Relaxed structures: P63/mmc Lu(10-11) on I41md NbAs(101)

2 cells of Lu(10-11) on 2 of NbAs(101), with [11-2-3] along [1-1-1]; the film is strained by −1.3% and −2.2% in the plane and +1.3% along its normal. The learned potential PET-MAD placed the film on the substrate, for up to three pairs of terminations. DFT then relaxed up to 6 Å on each side of the interface, with the rest of the substrate held and the rest of the film rigid, and the same atoms of each slab alone.

The interface (16 As, 20 Lu and 16 Nb atoms), relaxed in r2SCAN+rVV10:
52
Lattice="1.7268 6.1083 0 -6.9071 0 0 0 0 38.4" pbc="T T F"
Nb -5.182 3.856 7.02
Nb -1.729 3.856 7.02
Nb -3.452 6.088 7.72
Nb 0.002 6.088 7.72
As -3.453 2.047 8.025
As 0.001 2.047 8.025
As -5.18 4.908 9.23
As -1.726 4.908 9.23
Nb -5.181 2.458 10.096
Nb -1.728 2.458 10.096
Nb -3.451 5.301 11.073
Nb 0.002 5.301 11.073
As -3.454 1.103 11.533
As 0 1.103 11.533
As -5.18 3.829 12.371
As -1.727 3.829 12.371
Nb -5.18 1.454 13.471
Nb -1.727 1.454 13.471
Nb -3.454 4.267 14.303
Nb 0 4.267 14.303
As -3.453 0.045 14.869
As 0 0.045 14.869
As -5.18 2.854 15.669
As -1.727 2.854 15.669
Nb -5.18 0.503 16.793
Nb -1.727 0.503 16.793
Nb -3.454 3.336 17.573
Nb 0 3.336 17.573
As -5.18 5.219 18.247
As -1.727 5.219 18.247
As -5.18 1.944 18.964
As -1.726 1.944 18.963
Lu -3.455 5.645 20.424
Lu -0.001 5.645 20.424
Lu -3.452 2.457 21.119
Lu 0.001 2.457 21.119
Lu -5.178 4.328 23.316
Lu -1.724 4.328 23.316
Lu -5.178 1.008 23.685
Lu -1.724 1.007 23.685
Lu -3.449 2.859 25.904
Lu 0.004 2.859 25.904
Lu -5.176 5.676 26.348
Lu -1.722 5.676 26.348
Lu -5.173 1.487 28.532
Lu -1.72 1.487 28.532
Lu -3.449 4.307 29
Lu 0.005 4.307 29
Lu -3.449 0.089 31.066
Lu 0.005 0.089 31.066
Lu -5.166 2.919 31.526
Lu -1.713 2.919 31.526

The slab of I41md NbAs(101) alone (16 As and 16 Nb atoms), relaxed in r2SCAN+rVV10:
32
Lattice="1.7268 6.1083 0 -6.9071 0 0 0 0 25.6" pbc="T T F"
Nb -5.182 3.856 6.799
Nb -1.729 3.856 6.799
Nb -3.452 6.088 7.498
Nb 0.002 6.088 7.498
As -3.453 2.047 7.804
As 0.001 2.047 7.804
As -5.18 4.908 9.008
As -1.726 4.908 9.008
Nb -5.181 2.458 9.875
Nb -1.728 2.458 9.875
Nb -3.451 5.301 10.851
Nb 0.002 5.301 10.851
As -3.454 1.103 11.312
As 0 1.103 11.312
As -5.18 3.829 12.149
As -1.727 3.829 12.149
Nb -5.18 1.454 13.249
Nb -1.727 1.454 13.249
Nb -3.454 4.264 14.084
Nb 0 4.264 14.084
As -3.454 0.049 14.631
As 0 0.049 14.631
As -5.18 2.847 15.475
As -1.727 2.847 15.475
Nb -5.18 0.469 16.619
Nb -1.727 0.469 16.619
Nb -3.453 3.269 17.42
Nb 0.001 3.269 17.42
As -5.18 5.175 17.964
As -1.726 5.175 17.964
As -5.177 1.806 18.757
As -1.724 1.806 18.758

The strained slab of P63/mmc Lu(10-11) alone (20 Lu atoms), relaxed in r2SCAN+rVV10:
20
Lattice="1.7268 6.1083 0 -6.9071 0 0 0 0 24" pbc="T T F"
Lu -3.468 5.811 6.539
Lu -0.015 5.81 6.539
Lu -3.461 2.488 6.98
Lu -0.007 2.488 6.981
Lu -5.186 4.342 9.083
Lu -1.732 4.342 9.084
Lu -5.188 1.066 9.541
Lu -1.734 1.066 9.54
Lu -3.451 2.944 11.777
Lu 0.002 2.944 11.777
Lu -5.178 5.761 12.221
Lu -1.724 5.761 12.221
Lu -5.175 1.571 14.405
Lu -1.722 1.571 14.405
Lu -3.451 4.391 14.873
Lu 0.003 4.391 14.873
Lu -3.451 0.173 16.939
Lu 0.003 0.173 16.939
Lu -5.168 3.003 17.398
Lu -1.715 3.003 17.398

The interface (16 As, 20 Lu and 16 Nb atoms), relaxed in r2SCAN+rVV10:
52
Lattice="1.7268 6.1083 0 -6.9071 0 0 0 0 38.4" pbc="T T F"
As -5.204 4.734 6.717
As -1.75 4.734 6.717
Nb -5.178 2.582 7.987
Nb -1.725 2.582 7.987
Nb -3.456 5.198 8.675
Nb -0.003 5.198 8.675
As -3.453 1.036 9.208
As 0.001 1.036 9.208
As -5.184 3.847 10.136
As -1.731 3.847 10.136
Nb -5.181 1.448 11.191
Nb -1.727 1.448 11.191
Nb -3.453 4.264 12.032
Nb 0 4.264 12.032
As -3.454 0.043 12.588
As 0 0.043 12.588
As -5.18 2.853 13.416
As -1.727 2.853 13.416
Nb -5.18 0.467 14.512
Nb -1.727 0.467 14.512
Nb -3.454 3.297 15.342
Nb 0 3.297 15.342
As -5.18 5.191 15.944
As -1.727 5.191 15.944
As -5.181 1.862 16.695
As -1.727 1.862 16.695
Nb -3.453 5.663 17.902
Nb 0.001 5.663 17.902
Nb -3.454 2.381 18.497
Nb -0.001 2.381 18.497
As -5.18 4.217 19.247
As -1.727 4.218 19.247
Lu -3.453 0.482 20.788
Lu 0.001 0.482 20.788
Lu -3.452 3.805 21.422
Lu 0.001 3.805 21.422
Lu -5.18 1.853 23.653
Lu -1.727 1.853 23.653
Lu -5.178 5.141 24.046
Lu -1.724 5.14 24.046
Lu -3.453 3.304 26.272
Lu 0 3.304 26.272
Lu -5.18 0.487 26.715
Lu -1.727 0.487 26.715
Lu -5.183 4.677 28.9
Lu -1.73 4.677 28.9
Lu -3.454 1.856 29.367
Lu 0 1.856 29.367
Lu -3.454 6.074 31.434
Lu 0 6.074 31.434
Lu -5.19 3.244 31.893
Lu -1.736 3.244 31.893

The slab of I41md NbAs(101) alone (16 As and 16 Nb atoms), relaxed in r2SCAN+rVV10:
32
Lattice="1.7268 6.1083 0 -6.9071 0 0 0 0 25.6" pbc="T T F"
As -5.204 4.734 6.563
As -1.75 4.734 6.563
Nb -5.178 2.582 7.834
Nb -1.725 2.582 7.834
Nb -3.456 5.198 8.522
Nb -0.003 5.198 8.522
As -3.453 1.036 9.054
As 0.001 1.036 9.054
As -5.184 3.847 9.983
As -1.731 3.847 9.983
Nb -5.181 1.448 11.037
Nb -1.727 1.448 11.037
Nb -3.453 4.264 11.878
Nb 0 4.264 11.878
As -3.454 0.043 12.434
As 0 0.043 12.434
As -5.18 2.853 13.263
As -1.727 2.853 13.263
Nb -5.18 0.478 14.366
Nb -1.727 0.478 14.366
Nb -3.453 3.28 15.199
Nb 0 3.28 15.199
As -5.181 5.174 15.737
As -1.727 5.174 15.737
As -5.18 1.862 16.581
As -1.727 1.862 16.581
Nb -3.453 5.59 17.661
Nb 0 5.59 17.661
Nb -3.455 2.385 18.4
Nb -0.002 2.385 18.4
As -5.18 4.205 19.018
As -1.726 4.205 19.018
